Relaxed point defects in RuSSe (P213)

Each is one defect in a periodic cell, named by the atoms that it adds and removes. Nearby atoms may have rearranged, and its site needn't be the most stable one. Unless it was free, the lattice is the bulk crystal's, which may come from another functional.

One interstitial Ru atom (Ru17S16Se16, charge -2), loosely relaxed in r2SCAN:
49
Lattice="5.8035 -5.8035 -5.8035 5.8035 5.8035 -5.8035 5.8035 -5.8035 5.8035" pbc="T T T"
Ru 8.779 0.05 -8.76
Se 9.401 -2.191 -7.999
S 12.435 -2.056 -6.666
Se 7.972 0.747 -6.559
Se 8.012 -5.092 -6.512
Se 13.814 -5.063 -6.484
S 6.483 3.59 -6.419
Ru 8.577 -2.837 -5.77
S 15.204 -6.469 -5.122
S 9.195 -0.664 -5.057
Se 5.103 2.202 -5.098
Ru 11.002 -1.843 -4.973
Se 10.681 -4.048 -4.869
Se 6.521 -6.49 -3.663
Se 12.339 -6.547 -3.617
S 7.963 -3.588 -3.599
S 13.801 -3.614 -3.616
Se 6.473 -0.666 -3.597
S 8.02 2.232 -3.602
Se 12.359 -0.769 -3.427
Ru 8.766 -5.762 -2.966
Ru 5.838 -2.92 -2.902
Ru 8.705 0.098 -2.931
Ru 5.865 2.87 -2.887
Ru 11.676 -3.002 -2.702
S 5.154 -5.036 -2.335
Se 9.422 -7.989 -2.228
S 10.923 -5.162 -2.18
Se 3.61 -2.18 -2.211
Se 9.414 -2.176 -2.177
S 5.142 0.714 -2.211
S 10.886 0.716 -2.213
Se 8.088 -4.998 -0.778
S 12.253 -8.025 -0.705
S 6.505 -2.211 -0.717
Ru 5.886 -5.628 -0.334
Ru 11.547 -5.846 -0.061
Ru 5.814 -0.121 -0.089
Ru 11.573 -0.033 -0.06
Ru 8.698 -8.609 0.011
Ru 2.853 -2.851 0.037
Ru 8.687 -2.828 0.041
Se 5.11 -3.615 0.647
Se 10.898 -9.396 0.668
S 9.379 -6.469 0.666
S 3.593 -0.77 0.664
S 8.047 -3.572 2.214
Ru 8.755 -5.734 2.85
Ru 5.85 -2.956 2.921

One interstitial Ru atom (Ru17S16Se16, charge -4), loosely relaxed in r2SCAN:
49
Lattice="5.8035 -5.8035 -5.8035 5.8035 5.8035 -5.8035 5.8035 -5.8035 5.8035" pbc="T T T"
Se 12.284 -0.713 -9.411
Ru 11.636 -2.935 -8.66
Se 9.435 -2.203 -7.96
S 10.897 0.688 -8.002
Se 7.776 1.036 -6.706
Se 13.797 -5.088 -6.511
S 12.338 -2.193 -6.508
Ru 11.62 -0.043 -5.867
Ru 8.853 -3.101 -5.705
Ru 7.725 -0.919 -5.592
S 9.404 -6.515 -5.086
S 15.18 -6.489 -5.101
Se 11.016 -3.701 -5.06
S 9.753 -0.93 -4.916
Se 6.455 -0.706 -3.65
Se 12.308 -6.539 -3.608
S 8.021 -3.645 -3.583
S 13.803 -3.591 -3.625
S 8.015 2.21 -3.593
Ru 14.53 -5.737 -2.976
Ru 8.73 -5.762 -2.937
Ru 5.828 -2.96 -2.851
Ru 8.752 0.062 -2.901
Ru 11.641 -2.953 -2.848
Se 9.4 -8.002 -2.206
S 10.838 -5.087 -2.216
Se 3.607 -2.166 -2.2
Se 9.399 -2.188 -2.15
S 10.906 0.685 -2.199
S 5.068 0.721 -2.146
S 12.245 -8.112 -0.77
Se 7.993 -5.071 -0.697
S 6.452 -2.232 -0.701
S 12.268 -2.133 -0.682
Se 2.188 0.679 -0.691
Ru 11.265 -5.664 -0.05
Ru 8.649 -8.645 0.043
Ru 2.866 -2.788 0.048
Ru 5.779 -0.075 -0.023
Ru 11.553 -0.049 -0.047
Ru 8.631 -2.823 0.065
Se 10.846 -9.434 0.727
S 9.318 -6.48 0.703
Se 5.073 -3.639 0.668
Se 10.836 -3.516 0.741
Se 6.553 -6.533 2.201
S 7.998 -3.6 2.212
Ru 8.721 -5.756 2.877
Ru 5.826 -2.983 2.917

One interstitial Ru atom (Ru17S16Se16, charge +3, atomic moments summing to 0.9 μB), loosely relaxed in r2SCAN:
49
Lattice="5.8035 -5.8035 -5.8035 5.8035 5.8035 -5.8035 5.8035 -5.8035 5.8035" pbc="T T T"
Se 12.268 -0.699 -9.39
S 10.925 0.645 -8.056
Se 9.388 -2.205 -8.046
Se 7.808 0.955 -6.717
Se 13.837 -5.098 -6.473
S 6.582 -2.507 -6.548
S 12.302 -2.239 -6.496
Ru 11.578 -0.071 -5.861
Ru 8.754 -2.966 -5.732
Ru 7.499 -0.847 -5.285
S 9.384 -6.486 -5.116
Se 5.117 -3.615 -5.089
Se 11.018 -3.629 -5.119
S 9.664 -0.856 -5.014
Se 12.29 -6.511 -3.586
S 13.859 -3.548 -3.609
S 8.037 2.22 -3.576
S 8.053 -3.622 -3.541
Se 6.442 -0.723 -3.263
Ru 8.734 -5.76 -2.963
Ru 14.521 -5.735 -2.994
Ru 8.754 0.002 -2.952
Ru 11.663 -2.938 -2.878
Ru 2.939 0.059 -2.938
Ru 5.84 2.844 -2.861
Ru 5.831 -2.981 -2.808
S 10.854 -5.051 -2.36
Se 9.383 -8.029 -2.239
Se 3.574 -2.204 -2.22
Se 9.386 -2.234 -2.198
S 5.065 0.745 -2.175
Se 8.002 -5.088 -0.69
S 12.259 -2.174 -0.68
Se 2.239 0.602 -0.665
S 6.441 -2.263 -0.614
Ru 11.269 -5.595 -0.206
Ru 8.698 -8.639 0.034
Ru 2.85 -2.82 0.033
Ru 5.755 -0.054 -0.024
Ru 11.555 -0.049 -0.048
Ru 8.64 -2.833 0.054
S 9.305 -6.459 0.687
Se 5.09 -3.612 0.674
Se 10.874 -3.479 0.679
S 9.362 -0.663 0.656
Se 6.527 -6.494 2.23
S 8.04 -3.573 2.237
Ru 5.841 -2.979 2.948
S 5.156 -5.144 3.562

One interstitial Ru atom (Ru17S16Se16, charge +1, atomic moments summing to 0.9 μB), loosely relaxed in r2SCAN:
49
Lattice="5.8035 -5.8035 -5.8035 5.8035 5.8035 -5.8035 5.8035 -5.8035 5.8035" pbc="T T T"
Se 9.391 -2.197 -8.021
S 12.423 -2.052 -6.656
Se 7.955 0.751 -6.56
Se 8.026 -5.116 -6.488
Se 13.829 -5.088 -6.486
S 6.463 3.587 -6.414
Ru 8.642 2.963 -5.779
Ru 8.621 -2.849 -5.741
S 15.184 -6.451 -5.144
S 9.27 -0.596 -5.139
Se 10.681 -4.062 -4.888
Ru 11.042 -1.866 -4.937
Se 6.491 -6.478 -3.638
Se 12.314 -6.535 -3.599
S 7.998 -3.563 -3.562
S 13.86 -3.58 -3.582
Se 6.48 -0.661 -3.596
S 8.039 2.24 -3.586
Ru 8.754 -5.757 -2.968
Ru 14.559 -5.74 -2.974
Ru 8.742 0.084 -2.956
Ru 5.85 -2.928 -2.902
Ru 2.972 0.07 -2.944
Ru 5.856 2.869 -2.875
Ru 11.639 -3.021 -2.731
Se 9.408 -8.007 -2.252
S 5.147 -5.047 -2.337
S 10.919 -5.201 -2.2
Se 3.589 -2.2 -2.236
Se 9.365 -2.195 -2.189
S 5.17 0.696 -2.233
S 12.261 -8.027 -0.7
Se 8.081 -5.03 -0.746
S 6.496 -2.225 -0.713
Ru 5.831 -5.617 -0.302
Ru 11.542 -5.847 -0.069
Ru 5.8 -0.127 -0.085
Ru 11.56 -0.028 -0.055
Ru 8.687 -8.618 0.019
Ru 8.679 -2.83 0.044
Se 5.103 -3.566 0.637
S 3.549 -0.753 0.642
Se 10.923 -9.381 0.653
S 9.368 -6.472 0.661
Se 10.909 -3.598 0.688
S 8.061 -3.565 2.23
Se 6.573 -6.541 2.44
Ru 5.859 -2.962 2.921
S 5.111 -5.098 3.578

One interstitial Ru atom (Ru17S16Se16, charge +5, atomic moments summing to 0.9 μB), loosely relaxed in r2SCAN:
49
Lattice="5.8035 -5.8035 -5.8035 5.8035 5.8035 -5.8035 5.8035 -5.8035 5.8035" pbc="T T T"
Se 12.277 -0.694 -9.384
Se 9.39 -2.207 -8.047
S 10.932 0.643 -8.038
Se 7.788 0.974 -6.757
Se 13.85 -5.095 -6.476
S 6.574 -2.528 -6.538
S 12.296 -2.238 -6.492
Ru 11.559 -0.069 -5.852
Ru 8.734 -2.919 -5.725
Ru 7.433 -0.808 -5.303
Se 5.113 -3.622 -5.083
Se 11.017 -3.621 -5.134
S 9.634 -0.84 -5.014
Se 12.306 -6.524 -3.61
S 13.865 -3.537 -3.609
S 8.04 2.224 -3.569
S 8.062 -3.623 -3.53
Se 6.482 -0.748 -3.216
Ru 8.763 -5.771 -2.958
Ru 14.53 -5.732 -2.988
Ru 8.761 -0.013 -2.967
Ru 11.665 -2.939 -2.882
Ru 2.949 0.06 -2.928
Ru 5.848 2.835 -2.855
Ru 5.84 -2.988 -2.811
S 10.889 -5.051 -2.43
Se 9.389 -8.04 -2.232
Se 3.579 -2.207 -2.214
Se 9.394 -2.244 -2.193
S 5.072 0.746 -2.188
Se 8.015 -5.09 -0.673
S 12.262 -2.169 -0.674
Se 2.244 0.61 -0.655
S 6.45 -2.276 -0.608
Ru 11.184 -5.598 -0.281
Ru 5.763 -0.058 -0.051
Ru 8.694 -8.637 0.04
Ru 2.838 -2.822 0.039
Ru 11.559 -0.049 -0.036
Ru 8.646 -2.839 0.062
S 9.267 -6.48 0.725
Se 5.087 -3.613 0.681
Se 10.887 -3.475 0.682
S 3.594 -0.685 0.676
S 9.364 -0.664 0.652
Se 6.513 -6.484 2.242
S 8.047 -3.575 2.245
Ru 5.846 -2.975 2.952
S 5.163 -5.144 3.575

One interstitial Ru atom (Ru17S16Se16, charge -1, atomic moments summing to 0.7 μB), loosely relaxed in r2SCAN:
49
Lattice="5.8035 -5.8035 -5.8035 5.8035 5.8035 -5.8035 5.8035 -5.8035 5.8035" pbc="T T T"
Ru 8.769 0.056 -8.765
Se 9.398 -2.193 -8.007
S 12.432 -2.048 -6.664
Se 7.965 0.749 -6.557
Se 8.018 -5.103 -6.502
Se 13.818 -5.075 -6.484
S 6.479 3.587 -6.418
Ru 8.586 -2.839 -5.761
S 15.198 -6.461 -5.129
S 9.213 -0.648 -5.084
Se 5.104 2.203 -5.103
Ru 11.017 -1.845 -4.961
Se 10.69 -4.048 -4.874
Se 6.51 -6.488 -3.658
Se 12.327 -6.542 -3.608
S 7.981 -3.574 -3.588
S 13.828 -3.596 -3.598
Se 6.472 -0.662 -3.6
S 8.028 2.234 -3.594
Se 12.363 -0.762 -3.41
Ru 8.76 -5.757 -2.966
Ru 5.845 -2.922 -2.904
Ru 2.957 0.066 -2.949
Ru 8.712 0.09 -2.938
Ru 5.864 2.865 -2.881
Ru 11.667 -3.01 -2.707
S 5.156 -5.038 -2.337
Se 9.419 -7.993 -2.238
S 10.924 -5.176 -2.192
Se 3.601 -2.19 -2.221
Se 9.399 -2.185 -2.181
S 5.151 0.705 -2.221
Se 8.084 -5.009 -0.765
S 12.255 -8.024 -0.702
S 6.503 -2.215 -0.716
Ru 5.867 -5.62 -0.324
Ru 11.54 -5.847 -0.068
Ru 5.807 -0.125 -0.087
Ru 11.567 -0.034 -0.062
Ru 8.696 -8.619 0.012
Ru 2.848 -2.848 0.033
Ru 8.685 -2.827 0.041
Se 5.109 -3.598 0.646
Se 10.908 -9.39 0.661
S 9.373 -6.473 0.666
S 3.575 -0.762 0.656
S 8.053 -3.571 2.22
Ru 5.858 -2.958 2.924
S 5.088 -5.086 3.586

One interstitial Se atom (Ru16S16Se17, charge +2), loosely relaxed in r2SCAN:
49
Lattice="5.8035 -5.8035 -5.8035 5.8035 5.8035 -5.8035 5.8035 -5.8035 5.8035" pbc="T T T"
Se 12.235 -0.77 -9.385
Ru 11.608 -2.92 -8.633
Se 9.374 -2.184 -8.049
Se 13.818 -5.065 -6.458
S 12.268 -2.2 -6.463
Se 8.007 0.732 -6.49
S 6.515 3.586 -6.446
Ru 11.595 -0.004 -5.891
Ru 8.669 -2.831 -5.819
S 9.465 -0.543 -5.235
S 15.167 -6.44 -5.091
Se 10.926 -3.573 -5.104
Se 5.126 2.227 -5.099
S 7.684 -4.263 -3.914
Se 12.287 -6.48 -3.582
S 13.846 -3.57 -3.577
Se 8.074 -2.191 -3.589
S 8.03 2.288 -3.567
Se 6.293 -0.444 -3.516
Ru 8.783 -5.855 -2.931
Ru 14.542 -5.73 -2.941
Ru 5.796 -2.914 -2.857
Ru 8.786 0.209 -2.886
Ru 11.687 -2.947 -2.848
Se 9.404 -8.053 -2.193
S 5.125 -5.121 -2.24
S 10.949 -5.127 -2.242
Se 3.548 -2.193 -2.218
S 5.02 0.772 -2.15
Se 9.683 -2.011 -1.92
S 12.25 -8.004 -0.689
Se 8.064 -5.081 -0.691
S 6.47 -2.193 -0.651
Se 2.198 0.677 -0.748
Ru 11.555 -0.047 -0.06
Ru 11.547 -5.814 -0.044
Ru 5.75 -0.026 -0.033
Ru 8.651 -8.639 0.055
Ru 2.876 -2.831 0.051
Ru 8.686 -2.833 0.1
Se 10.873 -9.378 0.659
S 9.351 -6.451 0.655
Se 5.15 -3.566 0.663
S 3.593 -0.7 0.657
Se 6.493 -6.487 2.189
S 8.016 -3.572 2.231
Ru 8.708 -5.736 2.849
Ru 5.856 -2.944 2.941
S 5.165 -5.077 3.56

One interstitial Se atom (Ru16S16Se17, charge +4), loosely relaxed in r2SCAN:
49
Lattice="5.8035 -5.8035 -5.8035 5.8035 5.8035 -5.8035 5.8035 -5.8035 5.8035" pbc="T T T"
Se 12.24 -0.846 -9.362
Ru 8.755 0.037 -8.746
Se 9.371 -2.228 -8.031
S 10.944 0.64 -8.032
Se 8.009 0.701 -6.507
S 12.263 -2.253 -6.448
S 6.52 3.55 -6.429
Ru 11.601 -0.047 -5.879
Ru 14.451 -2.889 -5.763
Ru 8.662 -2.765 -5.707
S 9.45 -0.577 -5.247
S 15.181 -6.485 -5.097
Se 10.938 -3.592 -5.089
Se 5.129 2.185 -5.098
Se 7.637 -4.325 -3.991
Se 12.303 -6.531 -3.579
S 13.868 -3.618 -3.579
Se 12.303 -0.725 -3.598
Se 6.284 -0.523 -3.6
S 8.042 2.21 -3.575
S 8.115 -2.188 -3.494
Ru 8.736 0.006 -2.97
Ru 8.82 -5.913 -2.918
Ru 11.703 -2.976 -2.85
Ru 5.884 -2.882 -2.862
Ru 5.804 2.792 -2.801
S 10.97 -5.19 -2.254
Se 9.408 -8.132 -2.194
Se 3.571 -2.238 -2.222
S 5.074 0.705 -2.136
Se 9.684 -2.157 -1.943
Se 2.22 0.636 -0.764
S 12.244 -8.034 -0.685
Se 8.065 -5.129 -0.688
Se 8.027 0.66 -0.661
S 6.482 -2.221 -0.64
Ru 11.542 -5.856 -0.07
Ru 5.757 -0.063 -0.035
Ru 11.566 -0.083 -0.048
Ru 2.884 -2.878 0.054
Ru 8.69 -2.864 0.097
Se 10.863 -9.398 0.647
S 9.346 -6.499 0.638
Se 5.159 -3.61 0.66
S 3.618 -0.749 0.661
S 8.034 -3.617 2.239
Ru 8.757 -5.784 2.845
Ru 5.865 -3.002 2.939
S 5.17 -5.153 3.564

One interstitial Se atom (Ru16S16Se17, charge +6), loosely relaxed in r2SCAN:
49
Lattice="5.8035 -5.8035 -5.8035 5.8035 5.8035 -5.8035 5.8035 -5.8035 5.8035" pbc="T T T"
Ru 11.695 -2.894 -8.695
Se 9.391 -2.172 -8.058
S 12.585 -2.168 -6.75
Se 7.988 0.737 -6.557
S 6.465 -2.209 -6.464
Se 13.825 -5.109 -6.449
Ru 11.599 0.006 -5.875
Ru 8.624 2.93 -5.803
Ru 8.689 -2.802 -5.724
Se 11.007 -2.211 -5.214
S 15.194 -6.45 -5.149
Se 5.16 -3.583 -5.125
S 9.211 -0.467 -5.098
Se 10.36 -4.43 -4.548
Se 12.366 -6.55 -3.579
Se 6.491 -6.432 -3.63
S 13.86 -3.541 -3.624
S 8.048 2.26 -3.6
S 7.94 -3.457 -3.509
Se 6.458 -0.638 -3.541
Ru 8.851 -5.643 -3.058
Ru 14.561 -5.73 -2.968
Ru 11.679 -8.74 -2.854
Ru 11.607 -2.904 -2.933
Ru 2.969 0.102 -2.948
Ru 8.719 0.119 -2.928
Ru 5.818 -2.924 -2.842
Se 9.441 -7.985 -2.293
S 5.146 -5.091 -2.265
Se 3.544 -2.186 -2.257
Se 9.354 -2.141 -2.193
S 5.16 0.717 -2.228
S 11.033 -5.178 -2.134
Se 8.083 -5.077 -0.692
S 6.492 -2.274 -0.688
S 12.254 -2.211 -0.674
Se 2.202 0.713 -0.723
Ru 11.57 -0.017 -0.079
Ru 8.711 -8.612 0.02
Ru 11.574 -5.84 -0.033
Ru 8.678 -2.832 0.043
Ru 5.779 -0.149 -0.038
S 3.495 -0.816 0.553
S 9.398 -6.457 0.664
Se 5.126 -3.554 0.681
Se 10.925 -3.577 0.663
S 8.082 -3.548 2.236
Se 6.541 -6.336 2.309
S 5.106 -5.072 3.585

One interstitial Se atom (Ru16S16Se17, charge -2), loosely relaxed in r2SCAN:
49
Lattice="5.8035 -5.8035 -5.8035 5.8035 5.8035 -5.8035 5.8035 -5.8035 5.8035" pbc="T T T"
Se 12.308 -0.81 -9.48
Se 9.432 -2.15 -8.133
S 10.869 0.733 -8.018
Se 7.973 0.696 -6.562
S 12.295 -2.227 -6.546
Ru 8.719 -2.799 -5.977
Ru 11.567 -0.061 -5.898
Ru 14.456 -2.92 -5.802
Ru 8.625 2.924 -5.829
Se 10.899 -3.576 -5.198
S 9.373 -0.698 -5.188
Se 7.941 -4.123 -4.257
S 13.758 -3.625 -3.656
Se 12.284 -0.735 -3.681
Se 12.296 -6.521 -3.628
Se 6.446 -0.684 -3.624
S 7.988 2.172 -3.649
Ru 8.842 -5.985 -3.063
Ru 14.529 -5.748 -3.016
Ru 8.727 0.057 -3.015
Ru 11.603 -2.977 -2.922
Ru 5.824 2.836 -2.906
Ru 5.651 -2.809 -2.738
S 10.908 -5.166 -2.278
S 7.769 -3.296 -2.345
Se 3.434 -2.205 -2.271
S 5.088 0.691 -2.256
S 10.907 0.692 -2.261
Se 9.424 -8.107 -2.199
Se 9.584 -1.988 -2.112
Se 2.169 0.668 -0.896
S 12.279 -8.017 -0.752
Se 7.976 0.69 -0.75
Se 8.092 -5.215 -0.69
S 12.276 -2.241 -0.73
S 6.337 -2.151 -0.573
Ru 11.552 -5.881 -0.096
Ru 11.538 -0.078 -0.114
Ru 5.716 -0.038 -0.064
Ru 8.684 -2.845 0.105
S 9.391 -6.576 0.641
S 3.604 -0.79 0.605
Se 10.87 -9.429 0.694
Se 5.047 -3.668 0.711
Se 10.894 -3.65 0.675
S 9.366 -0.682 0.667
S 8.016 -3.595 2.168
Ru 8.702 -5.783 2.779
Ru 5.846 -2.981 2.919

One interstitial Se atom (Ru16S16Se17, charge +3, atomic moments summing to 0.9 μB), loosely relaxed in r2SCAN:
49
Lattice="5.8035 -5.8035 -5.8035 5.8035 5.8035 -5.8035 5.8035 -5.8035 5.8035" pbc="T T T"
Se 12.243 -0.84 -9.371
Ru 8.753 0.032 -8.747
Se 9.378 -2.228 -8.039
S 10.944 0.643 -8.037
Se 13.828 -5.136 -6.463
S 12.269 -2.254 -6.454
Se 8.012 0.693 -6.5
S 6.515 3.547 -6.436
Ru 11.6 -0.051 -5.884
Ru 14.457 -2.893 -5.761
Ru 8.676 -2.796 -5.75
S 9.458 -0.583 -5.238
S 15.181 -6.491 -5.1
Se 10.937 -3.602 -5.092
Se 5.13 2.181 -5.1
Se 7.662 -4.299 -3.956
Se 12.303 -6.532 -3.58
S 13.864 -3.617 -3.578
Se 12.302 -0.732 -3.605
Se 6.298 -0.512 -3.56
S 8.039 2.217 -3.574
S 8.101 -2.189 -3.545
Ru 8.824 -5.923 -2.909
Ru 5.854 -2.896 -2.854
Ru 8.753 0.068 -2.938
Ru 11.697 -2.991 -2.846
Ru 5.807 2.809 -2.814
Se 9.417 -8.131 -2.193
S 10.968 -5.189 -2.244
Se 3.564 -2.236 -2.218
S 5.053 0.71 -2.146
Se 9.663 -2.131 -1.962
Se 2.214 0.638 -0.758
S 12.252 -8.038 -0.685
Se 8.071 -5.137 -0.685
S 6.482 -2.224 -0.644
Ru 11.549 -5.86 -0.055
Ru 11.564 -0.087 -0.055
Ru 5.757 -0.066 -0.032
Ru 2.883 -2.878 0.052
Ru 8.691 -2.875 0.088
Se 10.87 -9.405 0.656
S 9.352 -6.505 0.652
Se 5.159 -3.613 0.661
S 3.614 -0.752 0.664
S 8.035 -3.617 2.233
Ru 8.735 -5.785 2.848
Ru 5.871 -3.001 2.941
S 5.17 -5.149 3.558

One interstitial Se atom (Ru16S16Se17, charge +5, atomic moments summing to 0.9 μB), loosely relaxed in r2SCAN:
49
Lattice="5.8035 -5.8035 -5.8035 5.8035 5.8035 -5.8035 5.8035 -5.8035 5.8035" pbc="T T T"
Se 12.236 -0.862 -9.325
Ru 8.755 0.04 -8.742
Se 9.365 -2.233 -8.033
S 10.939 0.64 -8.023
Se 13.835 -5.142 -6.462
Se 8.006 0.702 -6.505
S 12.254 -2.258 -6.448
S 6.527 3.556 -6.417
Ru 11.596 -0.05 -5.878
Ru 14.447 -2.882 -5.767
Ru 5.811 5.762 -5.807
Ru 8.649 -2.779 -5.692
S 9.448 -0.581 -5.254
S 15.186 -6.472 -5.095
Se 10.941 -3.596 -5.085
Se 5.132 2.191 -5.099
Se 7.594 -4.341 -4.019
Se 12.307 -6.528 -3.579
S 13.871 -3.616 -3.574
Se 12.303 -0.723 -3.596
Se 6.283 -0.515 -3.607
S 8.04 2.206 -3.573
S 8.096 -2.168 -3.51
Ru 8.745 -0.004 -2.963
Ru 8.802 -5.923 -2.94
Ru 5.897 -2.895 -2.879
Ru 11.702 -2.972 -2.847
Ru 5.798 2.78 -2.797
S 10.964 -5.19 -2.261
Se 9.408 -8.138 -2.191
Se 3.571 -2.241 -2.224
S 5.075 0.699 -2.133
Se 9.671 -2.185 -1.957
Se 2.259 0.626 -0.772
S 12.244 -8.023 -0.693
Se 8.06 -5.129 -0.691
S 6.481 -2.227 -0.636
Ru 11.541 -5.849 -0.075
Ru 5.76 -0.068 -0.037
Ru 2.89 -2.88 0.053
Ru 8.697 -2.856 0.091
Se 10.854 -9.361 0.638
S 9.342 -6.493 0.629
Se 5.163 -3.614 0.663
S 3.627 -0.758 0.659
S 8.037 -3.613 2.239
Ru 8.758 -5.783 2.837
Ru 5.862 -2.995 2.943
S 5.182 -5.156 3.571

One interstitial S atom (Ru16S17Se16, charge +2), loosely relaxed in r2SCAN:
49
Lattice="5.8035 -5.8035 -5.8035 5.8035 5.8035 -5.8035 5.8035 -5.8035 5.8035" pbc="T T T"
Se 12.434 -0.893 -9.62
Se 9.393 -2.199 -8.063
S 10.251 1.024 -7.768
Se 8.04 -5.087 -6.503
S 6.491 -2.234 -6.476
S 12.31 -2.244 -6.48
Se 7.92 0.71 -6.458
Ru 8.704 -2.824 -5.783
Ru 11.627 -0.054 -5.838
Se 10.954 -3.581 -5.159
S 9.384 -0.664 -5.151
Se 5.15 -3.609 -5.144
Se 5.14 2.196 -5.132
Se 12.243 -6.526 -3.621
S 13.801 -3.558 -3.615
S 8.164 -3.515 -3.635
Se 6.508 -0.673 -3.59
S 8.069 2.211 -3.568
Ru 8.863 -5.771 -2.977
Ru 14.44 -5.757 -2.998
Ru 8.772 0.051 -2.96
Ru 5.887 -2.937 -2.869
Ru 11.666 -2.945 -2.881
Ru 2.955 0.058 -2.94
Ru 5.853 2.834 -2.874
S 10.971 -5.127 -2.252
Se 9.416 -8.022 -2.225
S 6.379 -5.104 -2.241
Se 9.418 -2.19 -2.216
Se 3.557 -2.145 -2.216
S 5.151 0.675 -2.238
S 6.5 -2.212 -0.657
S 12.284 -2.237 -0.706
Se 8.048 0.69 -0.695
Se 8.227 -5.158 -0.555
Ru 11.578 -0.051 -0.093
Ru 5.775 -0.044 -0.076
Ru 8.688 -8.668 0.045
Ru 11.582 -5.876 -0.032
Ru 2.864 -2.836 0.045
Ru 8.704 -2.854 0.051
S 3.611 -0.665 0.635
S 9.37 -0.668 0.647
S 9.443 -6.545 0.738
Se 5.144 -3.579 0.708
Se 6.497 -6.496 2.224
S 8.063 -3.564 2.24
Ru 5.856 -2.956 2.947
S 5.143 -5.114 3.553

One interstitial S atom (Ru16S17Se16, charge +4), loosely relaxed in r2SCAN:
49
Lattice="5.8035 -5.8035 -5.8035 5.8035 5.8035 -5.8035 5.8035 -5.8035 5.8035" pbc="T T T"
Se 12.358 -0.933 -9.662
Se 9.399 -2.208 -8.065
S 10.248 1.034 -7.721
Se 8.04 -5.09 -6.504
S 6.486 -2.236 -6.471
S 12.315 -2.244 -6.486
Se 7.941 0.696 -6.436
Ru 11.64 -0.035 -5.895
Ru 8.705 -2.819 -5.792
Se 10.955 -3.576 -5.163
Se 5.162 -3.618 -5.148
S 9.371 -0.671 -5.146
Se 5.139 2.198 -5.137
Se 12.236 -6.517 -3.615
S 13.817 -3.56 -3.611
S 8.165 -3.467 -3.647
Se 6.497 -0.677 -3.584
Se 12.293 -0.693 -3.596
S 8.076 2.212 -3.565
Ru 14.488 -5.757 -3.01
Ru 2.96 0.05 -2.96
Ru 8.774 0.051 -2.963
Ru 8.741 -5.719 -2.929
Ru 5.927 -3.002 -2.856
Ru 11.655 -2.956 -2.883
Ru 5.867 2.818 -2.876
Ru 11.663 -8.752 -2.849
S 6.531 -5.151 -2.285
Se 9.391 -8.018 -2.219
S 10.978 -5.12 -2.247
Se 3.563 -2.158 -2.216
Se 9.419 -2.176 -2.213
S 5.139 0.662 -2.242
S 12.291 -2.251 -0.714
Se 8.038 0.695 -0.7
S 6.494 -2.212 -0.643
Se 8.222 -5.103 -0.495
Ru 11.592 -0.05 -0.108
Ru 5.764 -0.041 -0.064
Ru 11.544 -5.885 -0.039
Ru 2.872 -2.84 0.05
Ru 8.696 -8.66 0.057
Ru 8.702 -2.83 0.064
S 3.59 -0.668 0.644
S 9.352 -0.659 0.63
S 9.448 -6.564 0.741
Se 5.152 -3.567 0.711
S 8.056 -3.549 2.248
S 5.141 -5.112 3.533

One interstitial S atom (Ru16S17Se16, charge +3, atomic moments summing to 0.9 μB), loosely relaxed in r2SCAN:
49
Lattice="5.8035 -5.8035 -5.8035 5.8035 5.8035 -5.8035 5.8035 -5.8035 5.8035" pbc="T T T"
Se 12.399 -0.923 -9.651
Se 9.396 -2.205 -8.064
S 10.271 1.015 -7.746
Se 8.039 -5.087 -6.503
S 6.487 -2.233 -6.475
S 12.31 -2.242 -6.482
Se 7.935 0.705 -6.451
Ru 11.631 -0.041 -5.867
Ru 8.703 -2.819 -5.788
Se 10.953 -3.58 -5.162
Se 5.153 -3.612 -5.148
S 9.377 -0.666 -5.148
Se 5.138 2.197 -5.135
Se 12.239 -6.521 -3.617
S 13.811 -3.562 -3.612
S 8.167 -3.486 -3.642
Se 6.502 -0.675 -3.585
Se 12.296 -0.692 -3.588
S 8.072 2.211 -3.565
Ru 14.463 -5.759 -3.003
Ru 8.771 0.05 -2.96
Ru 8.803 -5.74 -2.947
Ru 5.902 -2.97 -2.865
Ru 11.66 -2.951 -2.885
Ru 2.958 0.055 -2.946
Ru 5.858 2.823 -2.874
S 6.465 -5.126 -2.279
Se 9.401 -8.019 -2.22
S 10.975 -5.123 -2.247
Se 3.559 -2.155 -2.215
Se 9.418 -2.182 -2.212
S 5.144 0.668 -2.237
S 6.496 -2.214 -0.65
S 12.285 -2.244 -0.713
Se 8.043 0.694 -0.696
Se 8.226 -5.133 -0.519
Ru 5.771 -0.045 -0.07
Ru 11.582 -0.049 -0.103
Ru 11.568 -5.878 -0.035
Ru 2.866 -2.836 0.048
Ru 8.69 -8.661 0.053
Ru 8.702 -2.843 0.061
S 3.6 -0.664 0.64
S 9.361 -0.663 0.639
S 9.448 -6.552 0.743
Se 5.146 -3.572 0.708
S 8.057 -3.557 2.247
Ru 5.855 -2.952 2.95
S 5.14 -5.113 3.542
